Relaxed structures: P31c Ge3N4(10-10) on P-4m2 InGaP2(100) [zincblende (110)]

1 cell of Ge3N4(10-10) on 2 of InGaP2(100), with [0001] along [001]; the film is strained by −2.9% and −3.8% in the plane and +2.4% along its normal. The learned potential PET-MAD placed the film on the substrate, for up to three pairs of terminations. DFT then relaxed up to 6 Å on each side of the interface, with the rest of the substrate held and the rest of the film rigid, and the same atoms of each slab alone.

The interface (12 Ga, 36 Ge, 12 In, 48 N and 24 P atoms), relaxed in r2SCAN+rVV10:
132
Lattice="0 5.7092 0 -7.9693 0 0 0 0 60.48" pbc="T T F"
P -3.989 1.449 7.627
P -0.005 1.449 7.627
Ga -5.981 2.497 8.322
Ga -1.996 2.497 8.322
In -7.968 0.016 9.764
In -3.983 0.016 9.764
P -5.977 4.179 9.939
P -1.992 4.179 9.939
P -7.968 1.523 11.848
P -3.983 1.523 11.848
Ga -5.975 2.837 11.912
Ga -1.99 2.837 11.912
In -3.985 0 13.871
In 0 0 13.871
P -5.977 4.161 13.871
P -1.992 4.161 13.871
P -3.985 1.548 15.863
P 0 1.548 15.863
Ga -5.977 2.855 15.863
Ga -1.992 2.855 15.863
In -3.985 0 17.855
In 0 0 17.855
P -5.977 4.161 17.855
P -1.992 4.161 17.855
P -3.985 1.548 19.848
P 0 1.548 19.848
Ga -5.977 2.855 19.848
Ga -1.992 2.855 19.848
In -3.985 0 21.84
In 0 0 21.84
P -5.977 4.161 21.84
P -1.992 4.161 21.84
P -3.985 1.548 23.832
P 0 1.548 23.832
Ga -5.977 2.855 23.832
Ga -1.992 2.855 23.832
P -2.025 4.192 25.756
In -7.96 5.692 25.789
In -4.002 0.055 25.91
P -5.965 4.119 25.875
P -0.091 1.475 27.826
Ga -1.912 2.989 27.785
Ga -6.02 2.719 27.864
P -3.907 1.592 28.009
In -0.803 5.101 29.218
P -6.28 4.345 29.561
In -3.953 5.686 30.067
Ge -0.446 0.573 31.535
P -3.583 3.486 31.578
Ge -6.66 3.621 31.72
N -7.832 2.287 32.115
N -4.975 3.323 32.512
N -2.028 0.953 32.585
N -7.375 5.112 32.561
N -2.443 3.842 32.765
Ge -1.305 2.502 33.23
Ge -2.406 5.389 33.791
Ge -4.78 3.591 34.352
Ge -7.341 5.311 34.368
N -3.973 5.194 34.654
N -6.468 1.035 35.032
N -1.036 2.541 35.04
N -6.421 3.896 35.032
N -1.067 5.346 35.035
N -3.925 2.282 35.271
Ge -4.802 0.724 35.677
Ge -7.318 2.49 35.693
Ge -2.405 2.509 36.236
Ge -1.359 5.344 36.832
N -2.296 1.076 37.35
N -2.345 3.915 37.36
N -5.008 0.351 37.458
N -7.266 2.352 37.506
N -7.827 5.182 37.832
Ge -6.631 0.776 38.164
Ge -3.626 0.773 38.571
Ge -7.612 3.627 38.749
Ge -2.648 3.631 39.153
N -3.845 2.328 39.486
N -3.278 5.207 39.814
N -1.025 3.205 39.861
N -6.327 1.058 39.957
N -6.281 3.93 39.97
Ge -5.346 2.491 40.493
Ge -6.404 5.361 41.08
Ge -0.818 3.579 41.644
Ge -3.36 5.352 41.634
N -7.952 5.16 41.981
N -2.49 1.045 42.332
N -5.049 2.491 42.303
N -2.488 3.9 42.269
N -5.05 5.346 42.297
N -7.951 2.306 42.621
Ge -0.819 0.726 42.956
Ge -3.361 2.499 42.966
Ge -6.402 2.506 43.52
Ge -5.345 5.347 44.107
N -6.281 1.076 44.631
N -6.33 3.915 44.641
N -1.024 0.351 44.739
N -3.282 2.352 44.787
N -3.843 5.182 45.113
Ge -2.647 0.776 45.445
Ge -7.611 0.773 45.852
Ge -3.627 3.627 46.03
Ge -6.633 3.631 46.434
N -7.83 2.328 46.767
N -5.01 3.205 47.142
N -7.263 5.207 47.095
N -2.343 1.058 47.238
N -2.297 3.93 47.251
Ge -1.373 2.491 47.749
Ge -2.431 5.352 48.369
Ge -4.798 3.54 48.948
Ge -7.34 5.321 48.942
N -3.962 5.122 49.297
N -6.515 3.799 49.442
N -1.101 2.441 49.524
N -1.072 5.269 49.566
N -6.519 0.846 50.003
N -4.055 2.281 49.975
Ge -7.384 2.435 50.147
Ge -4.361 0.556 50.708
Ge -2.448 2.451 50.769
Ge -1.549 5.323 51.372
N -2.694 0.895 51.62
Ge -6.684 0.51 52.037
N -7.359 2.267 52.021
N -2.068 3.679 52.032
N -5.091 5.599 52.22
N -0.13 5.263 52.586
Ge -0.429 3.463 52.879

The slab of P-4m2 InGaP2(100) [zincblende (110)] alone (12 Ga, 12 In and 24 P atoms), relaxed in r2SCAN+rVV10:
48
Lattice="0 5.7092 0 -7.9693 0 0 0 0 35.84" pbc="T T F"
P -3.989 1.449 6.747
P -0.005 1.449 6.747
Ga -5.981 2.497 7.441
Ga -1.996 2.497 7.441
In -7.968 0.016 8.884
In -3.983 0.016 8.884
P -5.977 4.179 9.058
P -1.992 4.179 9.058
P -7.968 1.523 10.967
P -3.983 1.523 10.967
Ga -5.975 2.837 11.032
Ga -1.99 2.837 11.032
In -3.985 0 12.99
In 0 0 12.99
P -5.977 4.161 12.99
P -1.992 4.161 12.99
P -3.985 1.548 14.983
P 0 1.548 14.983
Ga -5.977 2.855 14.983
Ga -1.992 2.855 14.983
In -3.985 0 16.975
In 0 0 16.975
P -5.977 4.161 16.975
P -1.992 4.161 16.975
P -3.985 1.548 18.967
P 0 1.548 18.967
Ga -5.977 2.855 18.967
Ga -1.992 2.855 18.967
In -3.985 0 20.96
In 0 0 20.96
P -5.977 4.161 20.96
P -1.992 4.161 20.96
P -3.985 1.548 22.952
P 0 1.548 22.952
Ga -5.977 2.855 22.952
Ga -1.992 2.855 22.952
In -3.986 5.699 24.934
In -0.001 5.699 24.934
P -5.978 4.138 24.952
P -1.993 4.138 24.952
P -3.986 1.543 26.961
P -0.002 1.543 26.961
Ga -5.979 2.862 26.992
Ga -1.994 2.862 26.993
In -3.986 5.316 28.537
In -0.002 5.316 28.538
P -5.979 3.955 29.095
P -1.994 3.955 29.095

The strained slab of P31c Ge3N4(10-10) alone (36 Ge and 48 N atoms), relaxed in r2SCAN+rVV10:
84
Lattice="0 5.7092 0 -7.9693 0 0 0 0 34.56" pbc="T T F"
Ge -0.404 0.637 6.901
N -0.139 2.413 7.003
N -5.07 2.717 7.329
N -7.308 5.108 7.543
N -2.073 0.862 7.578
Ge -6.66 3.328 7.559
N -2.7 3.802 7.914
Ge -1.567 2.528 8.226
Ge -4.355 3.394 8.845
Ge -2.478 5.329 8.831
Ge -7.39 5.272 9.446
N -6.542 3.677 9.557
N -4.082 5.115 9.601
N -1.086 2.442 10.015
N -6.526 0.936 10.132
N -1.113 5.319 10.051
N -3.947 2.236 10.236
Ge -4.808 0.673 10.638
Ge -7.356 2.454 10.646
Ge -2.451 2.499 11.215
Ge -1.383 5.348 11.836
N -2.309 1.077 12.33
N -2.357 3.916 12.341
N -5.02 0.353 12.438
N -7.279 2.353 12.486
N -7.839 5.183 12.812
Ge -6.644 0.778 13.145
Ge -3.638 0.774 13.551
Ge -7.624 3.629 13.729
Ge -2.66 3.632 14.134
N -3.857 2.33 14.466
N -1.037 3.207 14.842
N -3.29 5.209 14.794
N -6.34 1.06 14.938
N -6.293 3.932 14.95
Ge -5.358 2.493 15.473
Ge -6.416 5.362 16.061
Ge -0.83 3.58 16.624
Ge -3.372 5.354 16.615
N -7.965 5.162 16.961
N -2.5 3.901 17.25
N -2.502 1.047 17.312
N -5.061 2.493 17.283
N -5.062 5.348 17.277
N -7.963 2.307 17.602
Ge -0.831 0.727 17.937
Ge -3.373 2.5 17.947
Ge -6.414 2.508 18.501
Ge -5.357 5.348 19.087
N -6.293 1.077 19.611
N -6.342 3.916 19.622
N -1.036 0.353 19.719
N -3.294 2.353 19.767
N -3.855 5.183 20.093
Ge -2.659 0.778 20.426
Ge -7.623 0.774 20.832
Ge -3.639 3.629 21.011
Ge -6.645 3.632 21.415
N -7.842 2.33 21.747
N -5.022 3.207 22.123
N -7.275 5.209 22.075
N -2.355 1.06 22.219
N -2.309 3.932 22.231
Ge -1.385 2.493 22.73
Ge -2.443 5.354 23.349
Ge -4.811 3.542 23.929
Ge -7.352 5.323 23.922
N -3.974 5.123 24.277
N -6.527 3.8 24.423
N -1.113 2.443 24.504
N -1.085 5.271 24.547
N -6.531 0.847 24.984
N -4.067 2.282 24.956
Ge -7.396 2.437 25.128
Ge -4.373 0.558 25.688
Ge -2.46 2.452 25.75
Ge -1.561 5.325 26.352
N -2.706 0.897 26.6
Ge -6.696 0.512 27.017
N -7.371 2.268 27.001
N -2.08 3.68 27.012
N -5.103 5.601 27.201
N -0.142 5.264 27.566
Ge -0.441 3.464 27.86

The interface (12 Ga, 36 Ge, 12 In, 48 N and 24 P atoms), relaxed in r2SCAN+rVV10:
132
Lattice="0 5.7092 0 -7.9693 0 0 0 0 60.48" pbc="T T F"
P -5.983 3.951 7.925
P -1.998 3.951 7.925
In -3.991 5.305 8.491
In -0.006 5.305 8.491
Ga -5.975 2.845 10.035
Ga -1.99 2.845 10.035
P -7.968 1.534 10.064
P -3.984 1.534 10.064
P -5.978 4.134 12.064
P -1.993 4.134 12.064
In -7.968 5.697 12.097
In -3.984 5.697 12.097
P -3.985 1.548 14.065
P 0 1.548 14.065
Ga -5.977 2.855 14.065
Ga -1.992 2.855 14.065
In -3.985 0 16.058
In 0 0 16.058
P -5.977 4.161 16.058
P -1.992 4.161 16.058
P -3.985 1.548 18.05
P 0 1.548 18.05
Ga -5.977 2.855 18.05
Ga -1.992 2.855 18.05
In -3.985 0 20.042
In 0 0 20.042
P -5.977 4.161 20.042
P -1.992 4.161 20.042
P -3.985 1.548 22.035
P 0 1.548 22.035
Ga -5.977 2.855 22.035
Ga -1.992 2.855 22.035
In -3.985 0 24.027
In 0 0 24.027
P -5.977 4.161 24.027
P -1.992 4.161 24.027
Ga -2.021 2.756 25.89
P -7.929 1.548 26.021
P -4.03 1.524 26.107
Ga -5.951 2.916 26.101
P -2.13 4.301 27.612
In -7.948 5.544 27.93
In -4.041 0.104 28.257
P -5.902 4.129 28.26
P -0.067 1.779 29.501
Ga -2.04 3.038 29.495
Ga -5.918 2.652 30.364
P -3.822 1.637 30.466
Ge -1.798 4.576 31.357
Ge -0.264 1.707 31.729
N -6.532 2.235 32.14
N -3.712 1.387 32.161
N -3.583 4.328 32.207
N -0.849 0.105 32.314
N -1.304 3.042 32.317
Ge -2.936 2.823 33.027
Ge -3.951 5.66 33.344
Ge -6.301 1.884 33.916
Ge -0.922 0.03 34.126
N -5.501 0.254 34.238
N -2.655 0.011 34.684
N -7.935 1.487 34.674
N -2.618 2.8 34.808
N -0.04 4.36 34.824
N -5.447 3.154 34.913
Ge -6.315 4.727 35.344
Ge -0.884 2.864 35.38
Ge -3.992 2.868 35.956
Ge -2.928 0.032 36.5
N -3.86 4.299 37.042
N -3.909 1.46 37.053
N -0.861 3.023 37.199
N -6.572 5.024 37.151
N -1.421 0.193 37.524
Ge -0.226 4.599 37.857
Ge -5.19 4.602 38.263
Ge -1.206 1.748 38.442
Ge -4.211 1.744 38.846
N -5.408 3.046 39.178
N -4.841 0.168 39.507
N -2.588 2.17 39.554
N -7.845 1.444 39.663
N -7.891 4.316 39.65
Ge -6.91 2.883 40.185
Ge -7.968 0.014 40.773
Ge -4.924 0.023 41.327
Ge -2.381 1.796 41.337
N -1.547 0.215 41.674
N -6.613 0.029 41.99
N -4.052 1.475 41.962
N -6.613 2.884 41.995
N -4.053 4.33 42.025
N -1.545 3.069 42.314
Ge -2.382 4.649 42.649
Ge -4.924 2.876 42.659
Ge -7.965 2.868 43.213
Ge -6.909 0.028 43.8
N -7.893 1.46 44.334
N -7.845 4.299 44.324
N -2.587 5.024 44.432
N -4.845 3.023 44.48
N -5.406 0.193 44.806
Ge -4.21 4.599 45.138
Ge -1.205 4.602 45.545
Ge -5.191 1.748 45.723
Ge -0.227 1.744 46.127
N -1.424 3.046 46.459
N -0.857 0.168 46.788
N -6.573 2.17 46.835
N -3.86 1.444 46.944
N -3.906 4.316 46.931
Ge -2.937 2.883 47.442
Ge -3.995 0.023 48.062
Ge -0.934 0.053 48.635
Ge -6.362 1.835 48.641
N -5.525 0.253 48.99
N -0.109 1.576 49.135
N -2.664 2.933 49.216
N -2.636 0.105 49.259
N -5.619 3.094 49.668
N -0.113 4.529 49.696
Ge -0.978 2.94 49.84
Ge -5.924 4.819 50.4
Ge -4.011 2.924 50.462
Ge -3.113 0.052 51.065
N -4.257 4.48 51.312
N -3.632 1.696 51.725
N -0.953 3.108 51.714
Ge -0.278 4.864 51.729
N -6.654 5.485 51.913
N -1.694 0.112 52.278
Ge -1.992 1.912 52.572

The slab of P-4m2 InGaP2(100) [zincblende (110)] alone (12 Ga, 12 In and 24 P atoms), relaxed in r2SCAN+rVV10:
48
Lattice="0 5.7092 0 -7.9693 0 0 0 0 35.84" pbc="T T F"
P -5.983 3.951 6.75
P -1.998 3.951 6.75
In -3.991 5.305 7.316
In -0.006 5.305 7.316
P -7.968 1.534 8.889
P -3.984 1.534 8.889
Ga -5.975 2.845 8.86
Ga -1.99 2.845 8.86
P -5.978 4.134 10.889
P -1.993 4.134 10.889
In -7.968 5.697 10.921
In -3.984 5.697 10.921
P -3.985 1.548 12.89
P 0 1.548 12.89
Ga -5.977 2.855 12.89
Ga -1.992 2.855 12.89
In -3.985 0 14.883
In 0 0 14.883
P -5.977 4.161 14.883
P -1.992 4.161 14.883
P -3.985 1.548 16.875
P 0 1.548 16.875
Ga -5.977 2.855 16.875
Ga -1.992 2.855 16.875
In -3.985 0 18.867
In 0 0 18.867
P -5.977 4.161 18.867
P -1.992 4.161 18.867
P -3.985 1.548 20.86
P 0 1.548 20.86
Ga -5.977 2.855 20.86
Ga -1.992 2.855 20.86
In -3.985 0 22.852
In 0 0 22.852
P -5.977 4.161 22.852
P -1.992 4.161 22.852
Ga -5.978 2.838 24.811
Ga -1.993 2.839 24.811
P -3.985 1.522 24.884
P -0.001 1.521 24.885
P -5.978 4.181 26.786
P -1.994 4.182 26.786
In -3.986 0.021 26.971
In -0.001 0.02 26.972
Ga -5.979 2.479 28.388
Ga -1.994 2.479 28.388
P -3.987 1.447 29.105
P -0.002 1.445 29.106
